Relaxed surfaces of AsAlO4 (I-4)

Miller indices refer to the conventional cell with roughly a = 5.0 Å, c = 7.6 Å. A slab's termination, or an adsorbate's site, needn't be the most stable one. Unless it was free, the lattice is the bulk crystal's, which may come from another functional.

A (100) slab (5 Al, 5 As and 20 O atoms), relaxed in r2SCAN:
30
Lattice="5.0878 0 0 0 7.5567 0 0 0 26.5515" pbc="T T F"
O 0.717 6.217 7.081
O 4.626 1.265 7.682
As 0.541 7.486 8.035
O 1.903 0.485 8.87
Al 3.473 1.141 9.003
O 4.564 7.184 9.537
O 3.25 2.759 9.67
O 1.218 4.743 10.035
As 2.497 3.863 10.686
Al 5.063 5.854 10.651
O 3.662 4.96 11.184
O 1.892 3.01 12.001
O 0.642 6.678 12.057
O 3.856 1.024 12.636
As 0 0.071 13.276
Al 2.544 2.01 13.276
O 1.232 1.024 13.915
O 4.446 6.678 14.495
O 3.196 3.01 14.55
O 1.425 4.96 15.368
As 2.591 3.863 15.866
Al 0.025 5.854 15.9
O 3.87 4.743 16.516
O 1.838 2.759 16.882
O 0.524 7.184 17.015
Al 1.615 1.141 17.548
O 3.185 0.485 17.681
As 4.547 7.486 18.516
O 0.462 1.265 18.87
O 4.371 6.217 19.47

A (112) slab (5 Al, 5 As and 20 O atoms), relaxed in r2SCAN with the first 12 atoms held:
30
Lattice="5.2172 0 0 0 7.1952 0 0 0 26.8918" pbc="T T F"
O 0.021 6.783 12.115
O 2.598 2.273 12.171
O 4.584 4.01 12.803
O 2.029 4.922 12.768
As 2.992 3.598 13.116
Al 0.383 5.396 13.116
O 2.757 3.185 14.721
O 0.117 5.871 14.776
O 2.103 0.412 15.408
O 4.765 1.324 15.373
As 0.511 0 15.721
Al 3.12 1.799 15.721
O 2.348 2.051 6.984
O 4.333 3.924 7.602
O 1.829 4.822 7.571
As 2.734 3.369 7.817
Al 0.276 4.958 8.223
O 2.515 3.218 9.525
O 5.063 5.982 9.511
O 1.893 0.404 10.241
O 4.553 1.381 10.198
As 0.29 0.055 10.53
Al 2.88 1.834 10.5
O 0.269 6.67 17.304
O 2.857 2.22 17.368
O 2.345 4.817 17.93
Al 0.688 5.11 17.907
O 4.809 3.88 18.17
As 3.187 3.412 18.529
O 2.874 3.045 20.055

A (301) slab (7 Al, 7 As and 28 O atoms), relaxed in r2SCAN with the first 18 atoms held:
42
Lattice="5.0878 0 0 -2.5439 11.617 0 0 0 26.2449" pbc="T T F"
O 3.772 3.903 10.853
O 1.899 1.946 11.011
O 1.316 11.558 11.249
As 2.544 10.503 11.673
O 0.645 5.614 11.924
Al 2.544 0.729 12.087
O -1.316 11.276 12.507
O 1.899 9.32 12.666
O -1.228 7.315 12.904
As 0 6.259 13.328
O 3.189 1.37 13.579
Al 2.544 8.103 13.741
O 1.228 7.032 14.162
O -0.645 5.076 14.321
O 1.316 3.071 14.558
As 2.544 2.015 14.982
O -1.899 8.743 15.234
Al 0 3.859 15.396
O 0.855 6.25 7.086
O -0.563 8.575 8.149
As 0.504 7.247 8.279
O 3.14 2.48 8.548
O 1.757 7.752 9.318
Al -1.685 8.188 9.433
O -0.619 6.584 9.631
O 1.33 4.289 9.691
As 2.544 3.116 9.913
Al -0.07 5.009 10.386
O -1.767 9.669 10.448
O 1.876 0.752 15.935
O 3.76 2.781 15.859
O 0.822 9.902 16.069
Al -0.68 10.687 16.241
As 2.156 9.014 16.581
O 0.563 4.661 16.914
O 1.607 7.659 17.375
O -1.88 10.094 17.38
O 3.28 5.515 17.811
Al 1.626 5.934 17.769
As -0.531 4.592 18.435
O 4.25 3.14 19.03
O 0.56 5.693 19.155
